Relaxed crystal structures

BaSrGe (Pnma), relaxed in r2SCAN:
{"group": "Pnma", "cell": {"a": 8.626, "b": 5.273, "c": 9.626}, "sites": [["Ba", "4c", 0.5257, 0.25, 0.6753], ["Sr", "4c", 0.6447, 0.25, 0.0796], ["Ge", "4c", 0.2671, 0.25, 0.1022]]}

BaSrAs2 (P-62m), relaxed in r2SCAN:
{"group": "P-62m", "cell": {"a": 8.49, "c": 6.474}, "sites": [["Sr", "3f", 0.3107, 0, 0], ["Ba", "3g", 0.641, 0, 0.5], ["As", "2e", 0, 0, 0.303], ["As", "4h", "1/3", "2/3", 0.1941]]}

Ba2Sr2As3 (I213), relaxed in r2SCAN:
{"group": "I2_13", "cell": {"a": 9.713}, "sites": [["Sr", "8a", 0.0697, 0.0697, 0.0697], ["Ba", "8a", 0.3216, 0.3216, 0.3216], ["As", "12b", 0.3639, 0, 0.25]]}

Ba2SrSi4 (P42/mnm), relaxed in r2SCAN:
{"group": "P4_2/mnm", "cell": {"a": 8.467, "c": 11.681}, "sites": [["Ba", "4f", 0.3353, 0.3353, 0], ["Ba", "4e", 0, 0, 0.169], ["Sr", "4d", 0, 0.5, 0.25], ["Si", "8i", 0.8995, 0.3005, 0], ["Si", "8j", 0.2011, 0.2011, 0.3504]]}

BaSrSn (Pnma), relaxed in PBEsol:
{"group": "Pnma", "cell": {"a": 8.747, "b": 5.402, "c": 10.063}, "sites": [["Ba", "4c", 0.5232, 0.25, 0.6811], ["Sr", "4c", 0.649, 0.25, 0.0748], ["Sn", "4c", 0.2614, 0.25, 0.1069]]}

BaSr3Ge2 (P21/m), relaxed in r2SCAN:
{"group": "P2_1/m", "cell": {"a": 8.388, "b": 5.214, "c": 9.628, "beta": 89.71}, "sites": [["Ba", "2e", 0.5207, 0.25, 0.679], ["Sr", "2e", 0.021, 0.25, 0.8295], ["Sr", "2e", 0.6517, 0.25, 0.0786], ["Sr", "2e", 0.1437, 0.25, 0.4202], ["Ge", "2e", 0.2553, 0.25, 0.0988], ["Ge", "2e", 0.7633, 0.25, 0.3959]]}

Ba3SrGe2 (P21/m), relaxed in PBEsol:
{"group": "P2_1/m", "cell": {"a": 8.375, "b": 5.238, "c": 9.798, "beta": 90.8}, "sites": [["Ba", "2e", 0.5282, 0.25, 0.674], ["Ba", "2e", 0.0189, 0.25, 0.825], ["Ba", "2e", 0.6499, 0.25, 0.0865], ["Sr", "2e", 0.1425, 0.25, 0.4242], ["Ge", "2e", 0.2527, 0.25, 0.1126], ["Ge", "2e", 0.7609, 0.25, 0.4054]]}

Ba4SrGe3 (I4/mcm), relaxed in PBEsol:
{"group": "I4/mcm", "cell": {"a": 8.287, "c": 16.482}, "sites": [["Sr", "4c", 0, 0, 0], ["Ba", "16l", 0.1817, 0.6817, 0.1422], ["Ge", "4a", 0, 0, 0.25], ["Ge", "8h", 0.3898, 0.8898, 0]]}

Ba3SrSi2 (P21/m), relaxed in PBEsol:
{"group": "P2_1/m", "cell": {"a": 8.34, "b": 5.2, "c": 9.759, "beta": 90.76}, "sites": [["Ba", "2e", 0.5289, 0.25, 0.6736], ["Ba", "2e", 0.0204, 0.25, 0.8252], ["Ba", "2e", 0.6492, 0.25, 0.0854], ["Sr", "2e", 0.1424, 0.25, 0.4246], ["Si", "2e", 0.253, 0.25, 0.1135], ["Si", "2e", 0.7612, 0.25, 0.4039]]}

Ba3SrGe2 (P21/m), relaxed in r2SCAN:
{"group": "P2_1/m", "cell": {"a": 8.559, "b": 5.345, "c": 9.892, "beta": 91.07}, "sites": [["Ba", "2e", 0.5282, 0.25, 0.6725], ["Ba", "2e", 0.0151, 0.25, 0.8249], ["Ba", "2e", 0.6503, 0.25, 0.0877], ["Sr", "2e", 0.1413, 0.25, 0.4238], ["Ge", "2e", 0.2537, 0.25, 0.1105], ["Ge", "2e", 0.7633, 0.25, 0.4094]]}

Ba4SrAs4 (Cmce), relaxed in r2SCAN:
{"group": "Cmce", "cell": {"a": 16.72, "b": 8.533, "c": 8.614}, "sites": [["Sr", "4a", 0, 0, 0], ["Ba", "16g", 0.1463, 0.3322, 0.1641], ["As", "8f", 0, 0.107, 0.3949], ["As", "8d", 0.1929, 0, 0]]}

Ba3SrGe2 (Pmc21), relaxed in r2SCAN:
{"group": "Pmc2_1", "cell": {"a": 5.348, "b": 9.912, "c": 8.543}, "sites": [["Ba", "2a", 0, 0.4152, 0.525], ["Sr", "2a", 0, 0.8304, 0.6516], ["Ge", "2a", 0, 0.8587, 0.2688], ["Ba", "2b", 0.5, 0.0674, 0.4823], ["Ba", "2b", 0.5, 0.6666, 0.3588], ["Ge", "2b", 0.5, 0.6582, 0.7524]]}

Ba3SrGe2 (P-62m), relaxed in r2SCAN:
{"group": "P-62m", "cell": {"a": 8.651, "c": 10.415}, "sites": [["Sr", "3f", 0.2613, 0, 0], ["Ba", "3g", 0.2618, 0, 0.5], ["Ba", "6i", 0.5896, 0, 0.2477], ["Ge", "2c", "1/3", "2/3", 0], ["Ge", "2d", "1/3", "2/3", 0.5], ["Ge", "2e", 0, 0, 0.2381]]}
